Relaxed structures: CaPtGa2

Films of CaPtGa2 with (010) faces were cut to different thicknesses. Each has the bulk's composition, and bare surfaces. The in-plane lattice was held at the bulk's, and all atoms relaxed.

The (010) surface of CaPtGa2 (Cmcm), 5.0 Å film, relaxed in r2SCAN:
8
Lattice="7.0313 0 0 0 4.2438 0 0 0 16.5532" pbc="T T F"
Ca 1.758 0 6.47
Ga 3.893 2.122 7.248
Ga 6.654 2.122 7.248
Pt 5.273 0 7.727
Pt 1.758 2.122 8.826
Ga 0.377 0 9.305
Ga 3.139 0 9.305
Ca 5.273 2.122 10.083

The (010) surface of CaPtGa2 (Cmcm), 5.0 Å film, relaxed in PBEsol:
8
Lattice="6.9238 0 0 0 4.2605 0 0 0 16.5532" pbc="T T F"
Ca 1.731 0 6.495
Ga 3.823 2.13 7.253
Ga 6.562 2.13 7.253
Pt 5.193 0 7.705
Pt 1.731 2.13 8.848
Ga 0.362 0 9.3
Ga 3.1 0 9.3
Ca 5.193 2.13 10.058

The (010) surface of CaPtGa2 (Cmcm), 5.0 Å film, relaxed in r2SCAN+SOC:
8
Lattice="7.0227 0 0 0 4.2366 0 0 0 16.5532" pbc="T T F"
Ca 1.756 0 6.472
Ga 3.889 2.118 7.248
Ga 6.645 2.118 7.248
Pt 5.267 0 7.729
Pt 1.756 2.118 8.824
Ga 0.377 0 9.305
Ga 3.134 0 9.305
Ca 5.267 2.118 10.081

The (010) surface of CaPtGa2 (Cmcm), 10.1 Å film, relaxed in r2SCAN:
16
Lattice="7.0313 0 0 0 4.2438 0 0 0 21.6001" pbc="T T F"
Ca 1.758 0 6.505
Ga 3.944 2.122 7.254
Ga 6.603 2.122 7.254
Pt 5.273 0 7.804
Pt 1.758 2.122 8.635
Ga 0.365 0 9.36
Ga 3.151 0 9.36
Ca 5.273 2.122 10.119
Ca 1.758 2.122 11.481
Ga 3.881 0 12.24
Ga 6.666 0 12.24
Pt 5.273 2.122 12.965
Pt 1.758 0 13.796
Ga 0.428 2.122 14.347
Ga 3.087 2.122 14.347
Ca 5.273 0 15.095

The (010) surface of CaPtGa2 (Cmcm), 10.1 Å film, relaxed in PBEsol:
16
Lattice="6.9238 0 0 0 4.2605 0 0 0 21.6001" pbc="T T F"
Ca 1.731 0 6.573
Ga 3.883 2.13 7.274
Ga 6.503 2.13 7.274
Pt 5.193 0 7.81
Pt 1.731 2.13 8.657
Ga 0.356 0 9.399
Ga 3.106 0 9.399
Ca 5.193 2.13 10.113
Ca 1.731 2.13 11.487
Ga 3.817 0 12.201
Ga 6.568 0 12.201
Pt 5.193 2.13 12.943
Pt 1.731 0 13.79
Ga 0.421 2.13 14.326
Ga 3.041 2.13 14.326
Ca 5.193 0 15.027

The (010) surface of CaPtGa2 (Cmcm), 10.1 Å film, relaxed in r2SCAN+SOC:
16
Lattice="7.0227 0 0 0 4.2366 0 0 0 21.6001" pbc="T T F"
Ca 1.756 0 6.505
Ga 3.939 2.118 7.255
Ga 6.595 2.118 7.255
Pt 5.267 0 7.8
Pt 1.756 2.118 8.624
Ga 0.363 0 9.357
Ga 3.148 0 9.357
Ca 5.267 2.118 10.122
Ca 1.756 2.118 11.478
Ga 3.875 0 12.243
Ga 6.659 0 12.243
Pt 5.267 2.118 12.976
Pt 1.756 0 13.8
Ga 0.428 2.118 14.345
Ga 3.083 2.118 14.345
Ca 5.267 0 15.095

The (010) surface of CaPtGa2 (Cmcm), 15.1 Å film, relaxed in r2SCAN:
24
Lattice="7.0313 0 0 0 4.2438 0 0 0 26.647" pbc="T T F"
Ca 1.758 0 6.448
Ga 3.937 2.122 7.183
Ga 6.61 2.122 7.183
Pt 5.273 0 7.775
Pt 1.758 2.122 8.607
Ga 0.367 0 9.301
Ga 3.149 0 9.301
Ca 5.273 2.122 10.069
Ca 1.758 2.122 11.486
Ga 3.909 0 12.243
Ga 6.638 0 12.243
Pt 5.273 2.122 12.938
Pt 1.758 0 13.709
Ga 0.393 2.122 14.404
Ga 3.122 2.122 14.404
Ca 5.273 0 15.161
Ca 1.758 0 16.578
Ga 3.883 2.122 17.346
Ga 6.664 2.122 17.346
Pt 5.273 0 18.04
Pt 1.758 2.122 18.872
Ga 0.421 0 19.464
Ga 3.094 0 19.464
Ca 5.273 2.122 20.199

The (010) surface of CaPtGa2 (Cmcm), 15.1 Å film, relaxed in PBEsol:
24
Lattice="6.9238 0 0 0 4.2605 0 0 0 26.647" pbc="T T F"
Ca 1.731 0 6.566
Ga 3.879 2.13 7.248
Ga 6.507 2.13 7.248
Pt 5.193 0 7.821
Pt 1.731 2.13 8.662
Ga 0.359 0 9.39
Ga 3.103 0 9.39
Ca 5.193 2.13 10.092
Ca 1.731 2.13 11.533
Ga 3.845 0 12.222
Ga 6.541 0 12.222
Pt 5.193 2.13 12.931
Pt 1.731 0 13.716
Ga 0.383 2.13 14.425
Ga 3.079 2.13 14.425
Ca 5.193 0 15.114
Ca 1.731 0 16.555
Ga 3.821 2.13 17.257
Ga 6.565 2.13 17.257
Pt 5.193 0 17.985
Pt 1.731 2.13 18.826
Ga 0.417 0 19.399
Ga 3.045 0 19.399
Ca 5.193 2.13 20.081

The (010) surface of CaPtGa2 (Cmcm), 15.1 Å film, relaxed in r2SCAN+SOC:
24
Lattice="7.0227 0 0 0 4.2366 0 0 0 26.647" pbc="T T F"
Ca 1.756 0 6.449
Ga 3.934 2.118 7.191
Ga 6.601 2.118 7.191
Pt 5.267 0 7.763
Pt 1.756 2.118 8.593
Ga 0.366 0 9.297
Ga 3.146 0 9.297
Ca 5.267 2.118 10.069
Ca 1.756 2.118 11.48
Ga 3.901 0 12.247
Ga 6.633 0 12.247
Pt 5.267 2.118 12.938
Pt 1.756 0 13.709
Ga 0.39 2.118 14.4
Ga 3.122 2.118 14.4
Ca 5.267 0 15.167
Ca 1.756 0 16.578
Ga 3.877 2.118 17.35
Ga 6.657 2.118 17.35
Pt 5.267 0 18.054
Pt 1.756 2.118 18.884
Ga 0.422 0 19.456
Ga 3.089 0 19.456
Ca 5.267 2.118 20.198
